Relaxed crystal structures

Ca3PbS (Pm-3m), relaxed in r2SCAN:
{"group": "Pm-3m", "cell": {"a": 5.316}, "sites": [["Ca", "3c", 0, 0.5, 0.5], ["Pb", "1a", 0, 0, 0], ["S", "1b", 0.5, 0.5, 0.5]]}

Ba3PbS (Pm-3m), relaxed in r2SCAN:
{"group": "Pm-3m", "cell": {"a": 6.021}, "sites": [["Ba", "3c", 0, 0.5, 0.5], ["Pb", "1a", 0, 0, 0], ["S", "1b", 0.5, 0.5, 0.5]]}

SrPbO3 (Pm-3m), relaxed in r2SCAN:
{"group": "Pm-3m", "cell": {"a": 4.229}, "sites": [["Sr", "1b", 0.5, 0.5, 0.5], ["Pb", "1a", 0, 0, 0], ["O", "3d", 0.5, 0, 0]]}
